Relaxed structures: P-421c Pd4Se(100) on I-4 Ti3Ge(101)

2 cells of Pd4Se(100) on 1 of Ti3Ge(101), with [011] along [1-1-1]; the film is strained by +0.4% and −3.1% in the plane and +1.8% along its normal. The learned potential PET-MAD placed the film on the substrate, for up to three pairs of terminations. DFT then relaxed up to 6 Å on each side of the interface, with the rest of the substrate held and the rest of the film rigid, and the same atoms of each slab alone.

The interface (12 Ge, 40 Pd, 10 Se and 36 Ti atoms), relaxed in r2SCAN+rVV10:
98
Lattice="7.6445 0 0 0.8603 7.5959 0 0 0 40.32" pbc="T T F"
Ge 1.839 1.205 6.853
Ti 1.078 6.833 7.446
Ti 1.765 3.692 7.713
Ti 7.105 2.131 7.751
Ti 4.124 1.729 7.978
Ti 3.93 6.724 7.988
Ti 6.736 4.958 8.527
Ge 4.172 4.215 8.625
Ti 7.061 7.557 9.382
Ti 1.287 0.89 9.501
Ti 1.935 5.64 9.679
Ge 0.53 3.396 9.905
Ge 3.799 0.544 10.152
Ti 5.704 2.661 10.216
Ti 2.946 2.99 10.756
Ti 4.629 5.551 10.928
Ge 0.964 7.162 11.531
Ti 7.175 5.013 11.783
Ti 7.799 2.106 12.134
Ti 5.321 0.439 12.228
Ti 2.49 0.256 12.391
Ti 2.406 5.108 12.615
Ti 5.019 3.337 12.826
Ge 2.415 2.658 13.412
Ti 5.338 5.912 13.81
Ti 8.116 6.866 14.062
Ti 7.844 4.047 14.302
Ge 6.452 1.782 14.36
Ge 3.013 6.651 14.681
Ti 4.028 1.061 14.827
Ti 1.181 1.427 15.386
Ti 2.893 4.044 15.57
Ge 6.856 5.618 16.082
Ti 5.48 3.395 16.357
Ti 6.141 0.574 16.683
Ti 4.451 6.488 16.828
Ti 1.639 6.36 16.896
Ti 0.677 3.545 17.206
Ti 3.286 1.764 17.408
Ge 0.699 1.095 18.057
Ti 3.6 4.268 18.401
Ti 6.324 5.298 18.642
Ge 4.838 0.195 18.854
Ti 6.059 2.536 18.937
Ge 1.313 5.198 19.105
Ti 3.304 7.059 19.449
Ti 1.266 2.686 20.013
Ti 7.995 7.443 20.095
Pd 3.687 1.881 20.351
Pd 4.973 4.234 20.636
Pd 7.48 4.813 20.989
Pd 5.312 6.93 21.226
Pd 2.604 5.374 21.274
Pd 6.655 2.084 21.504
Pd 1.599 0.513 21.612
Pd 1.423 3.065 22.442
Se 3.898 3.29 22.742
Se 7.882 7.163 22.667
Pd 3.475 0.955 23.47
Pd 7.483 4.882 23.634
Pd 4.835 5.417 23.582
Pd 2.272 6.308 23.918
Pd 5.774 2.64 24.138
Pd 0.581 1.277 24.272
Pd 6.628 7.432 24.731
Pd 2.622 3.666 24.834
Se 4.28 7.022 25.401
Se 7.786 3.34 25.496
Pd 4.022 1.776 26.192
Pd 0.648 5.713 26.163
Pd 1.562 0.353 26.694
Pd 5.815 4.151 26.694
Pd 6.702 1.533 26.882
Pd 3.31 5.331 26.882
Pd 1.534 3.044 27.429
Pd 5.787 6.842 27.429
Se 3.909 3.333 28.126
Se 8.162 7.131 28.126
Pd 3.369 0.999 28.844
Pd 7.621 4.797 28.844
Pd 5.807 2.492 29.375
Pd 2.415 6.29 29.375
Pd 0.684 1.354 29.521
Pd 4.937 5.152 29.521
Pd 2.485 3.578 30.067
Pd 6.737 7.376 30.067
Se 7.677 3.336 30.818
Se 4.285 7.133 30.818
Pd 4.036 1.795 31.609
Pd 0.644 5.593 31.609
Pd 1.487 0.309 32.031
Pd 5.74 4.107 32.031
Pd 6.712 1.511 32.219
Pd 3.32 5.309 32.219
Pd 1.629 3.005 32.62
Pd 5.881 6.802 32.62
Se 3.9 3.332 33.49
Se 8.152 7.13 33.49

The strained slab of P-421c Pd4Se(100) alone (40 Pd and 10 Se atoms), relaxed in r2SCAN+rVV10:
50
Lattice="7.6445 0 0 0.8603 7.5959 0 0 0 25.6" pbc="T T F"
Pd 4.116 1.627 6.537
Pd 0.724 5.425 6.536
Pd 1.728 0.263 7.17
Pd 5.98 4.06 7.17
Pd 6.856 1.557 7.259
Pd 3.464 5.355 7.259
Pd 1.562 3.001 7.561
Pd 5.814 6.799 7.561
Se 3.902 3.242 8.245
Se 8.155 7.04 8.244
Pd 3.486 0.906 9.11
Pd 7.739 4.704 9.11
Pd 5.829 2.48 9.65
Pd 2.437 6.278 9.65
Pd 0.787 1.299 9.762
Pd 5.039 5.097 9.762
Pd 2.587 3.565 10.315
Pd 6.839 7.363 10.315
Se 7.808 3.249 11.039
Se 4.416 7.047 11.039
Pd 4.09 1.785 11.752
Pd 0.698 5.582 11.752
Pd 1.625 0.29 12.256
Pd 5.878 4.088 12.256
Pd 6.765 1.47 12.443
Pd 3.373 5.268 12.443
Pd 1.597 2.981 12.991
Pd 5.85 6.779 12.991
Se 3.972 3.27 13.688
Se 8.225 7.068 13.688
Pd 3.432 0.935 14.405
Pd 7.684 4.733 14.405
Pd 5.87 2.428 14.937
Pd 2.478 6.226 14.937
Pd 0.747 1.291 15.083
Pd 5 5.088 15.083
Pd 2.548 3.514 15.629
Pd 6.8 7.312 15.629
Se 7.74 3.272 16.38
Se 4.348 7.07 16.38
Pd 4.099 1.732 17.171
Pd 0.707 5.53 17.171
Pd 1.55 0.245 17.593
Pd 5.803 4.043 17.593
Pd 6.775 1.447 17.78
Pd 3.383 5.245 17.78
Pd 1.692 2.941 18.182
Pd 5.944 6.739 18.182
Se 3.963 3.268 19.052
Se 8.215 7.066 19.052

The interface (12 Ge, 40 Pd, 10 Se and 36 Ti atoms), relaxed in r2SCAN+rVV10:
98
Lattice="7.6445 0 0 0.8603 7.5959 0 0 0 40.32" pbc="T T F"
Ti 0.324 0.885 7.104
Ge 2.189 5.106 7.15
Ti 2.822 2.519 7.172
Ti 3.795 7.202 7.318
Ge 5.48 2.034 7.368
Ti 7.458 4.081 7.669
Ti 4.557 4.465 8.315
Ti 6.36 7.08 8.509
Ge 1.874 1.06 9.117
Ti 1.26 6.522 9.249
Ti 7.063 1.933 9.581
Ti 1.855 3.663 9.565
Ti 4.235 1.788 9.815
Ti 4.175 6.618 10.099
Ti 6.71 4.835 10.214
Ge 4.12 4.183 10.889
Ti 7.049 7.422 11.275
Ti 1.303 0.821 11.606
Ge 0.505 3.323 11.801
Ti 1.91 5.569 11.78
Ge 3.856 0.596 12.142
Ti 5.74 2.612 12.27
Ti 2.906 2.979 12.828
Ti 4.61 5.584 13.019
Ge 0.944 7.17 13.528
Ti 7.205 4.969 13.787
Ti 7.799 2.106 14.161
Ti 5.321 0.439 14.255
Ti 2.495 0.254 14.425
Ti 2.43 5.122 14.657
Ti 5.01 3.329 14.893
Ge 2.428 2.654 15.417
Ti 5.234 5.916 15.775
Ti 8.133 6.882 16.05
Ti 7.867 4.035 16.346
Ge 6.453 1.75 16.395
Ge 2.965 6.704 16.792
Ti 4.015 1.127 16.947
Ti 1.205 1.514 17.372
Ti 2.904 4.101 17.493
Ge 6.757 5.697 17.877
Ti 5.498 3.424 18.218
Ti 6.035 0.561 18.847
Ti 4.452 6.552 18.897
Ti 1.43 6.252 19.035
Ti 0.665 3.622 19.319
Ti 3.416 1.887 19.648
Ge 0.791 1.147 19.821
Pd 3.517 4.413 20.014
Pd 6.377 5.288 20.253
Pd 6.197 2.524 20.634
Pd 3.03 7.106 20.985
Pd 4.643 0.212 21.148
Pd 1.229 4.959 21.4
Pd 8.006 7.473 21.442
Pd 1.248 2.327 21.869
Pd 3.937 2.743 22.19
Se 3.567 5.284 22.624
Pd 6.697 5.111 22.906
Se 6.378 2.654 23.22
Pd 2.996 0.494 23.374
Pd 5.705 0.327 23.839
Pd 1.522 6.578 23.773
Pd 2.081 3.92 24.006
Pd 0.53 1.628 24.522
Pd 4.711 5.673 24.672
Se 2.923 2.055 25.241
Se 7.176 5.933 25.211
Pd 6.584 3.544 25.788
Pd 3.152 7.377 26
Pd 4.823 1.25 26.458
Pd 1.431 5.048 26.458
Pd 7.327 0.07 26.645
Pd 3.935 3.868 26.645
Pd 1.458 2.357 27.193
Pd 5.711 6.155 27.193
Se 6.728 2.068 27.89
Se 3.336 5.866 27.89
Pd 3.016 0.604 28.607
Pd 7.268 4.402 28.607
Pd 4.83 2.909 29.139
Pd 1.438 6.707 29.139
Pd 5.7 0.249 29.285
Pd 2.308 4.047 29.285
Pd 0.508 1.823 29.831
Pd 4.761 5.621 29.831
Se 2.96 2.065 30.582
Se 7.213 5.863 30.582
Pd 6.601 3.606 31.373
Pd 3.209 7.404 31.373
Pd 4.898 1.294 31.795
Pd 1.506 5.092 31.795
Pd 7.317 0.092 31.982
Pd 3.925 3.89 31.982
Pd 1.364 2.397 32.384
Pd 5.616 6.194 32.384
Se 6.738 2.069 33.254
Se 3.346 5.867 33.254

The interface (12 Ge, 40 Pd, 10 Se and 36 Ti atoms), relaxed in r2SCAN+rVV10:
98
Lattice="7.6445 0 0 0.8603 7.5959 0 0 0 40.32" pbc="T T F"
Ti 6.383 7.264 6.903
Ge 1.865 1.131 7.016
Ti 1.175 6.717 7.663
Ti 1.741 3.619 7.833
Ti 7.063 1.875 7.872
Ti 4.152 1.746 8.136
Ti 4.1 6.718 8.201
Ti 6.699 4.901 8.525
Ge 4.112 4.215 8.841
Ti 7.026 7.442 9.569
Ti 1.296 0.832 9.714
Ti 1.924 5.572 9.88
Ge 0.486 3.336 10.005
Ge 3.816 0.569 10.348
Ti 5.689 2.667 10.423
Ti 2.903 2.986 10.953
Ti 4.623 5.551 11.128
Ge 0.958 7.14 11.719
Ti 7.178 4.972 11.938
Ti 7.799 2.106 12.316
Ti 5.321 0.439 12.41
Ti 2.49 0.256 12.572
Ti 2.406 5.108 12.797
Ti 5.019 3.337 13.008
Ge 2.415 2.658 13.593
Ti 5.338 5.912 13.992
Ti 8.116 6.866 14.244
Ge 6.452 1.782 14.542
Ti 7.844 4.047 14.484
Ge 2.986 6.669 14.87
Ti 4.04 1.057 14.992
Ti 1.197 1.43 15.613
Ti 2.874 4.079 15.686
Ge 6.853 5.674 16.248
Ti 5.533 3.439 16.526
Ti 6.181 0.634 16.958
Ti 4.446 6.6 16.975
Ti 1.605 6.293 17.194
Ti 0.687 3.531 17.373
Ti 3.3 1.871 17.498
Ge 0.776 1.067 18.344
Ti 3.532 4.43 18.277
Ti 6.236 5.394 18.767
Ge 4.713 0.374 19.025
Ti 6.145 2.631 19.287
Ge 1.18 5.003 19.471
Ti 3.255 6.865 19.684
Pd 2.087 2.626 19.85
Ti 7.854 7.358 20.195
Pd 4.251 4.299 20.637
Pd 7.039 4.339 21.134
Pd 5.429 6.598 21.05
Pd 4.916 1.722 21.303
Pd 7.659 1.74 21.4
Pd 2.014 5.737 21.7
Pd 2.46 0.615 21.899
Se 3.237 3.158 22.647
Se 7.61 6.997 22.725
Pd 0.914 3.152 23.447
Pd 5.464 4.094 23.464
Pd 5.203 6.824 23.602
Pd 6.093 1.459 23.898
Pd 0.95 0.285 24.148
Pd 2.889 5.142 24.162
Pd 3.412 1.872 24.687
Pd 7.671 5.558 24.658
Se 6.992 3.288 25.366
Se 3.709 7.11 25.456
Pd 1.768 3.546 26.139
Pd 6.134 7.385 26.118
Pd 7.702 1.289 26.635
Pd 4.31 5.087 26.635
Pd 5.2 2.465 26.823
Pd 1.809 6.263 26.823
Pd 2.728 0.958 27.37
Pd 6.981 4.756 27.37
Se 3.283 3.286 28.068
Se 7.535 7.084 28.068
Pd 0.902 3.012 28.785
Pd 5.155 6.81 28.785
Pd 6.052 1.468 29.316
Pd 2.66 5.266 29.316
Pd 0.953 0.304 29.463
Pd 5.205 4.102 29.463
Pd 3.365 1.843 30.008
Pd 7.618 5.641 30.008
Se 7.101 3.231 30.759
Se 3.709 7.029 30.759
Pd 1.769 3.585 31.55
Pd 6.021 7.383 31.55
Pd 7.649 1.22 31.972
Pd 4.257 5.017 31.972
Pd 5.179 2.478 32.16
Pd 1.787 6.276 32.16
Pd 2.699 1.057 32.561
Pd 6.952 4.855 32.561
Se 3.28 3.276 33.432
Se 7.533 7.074 33.432
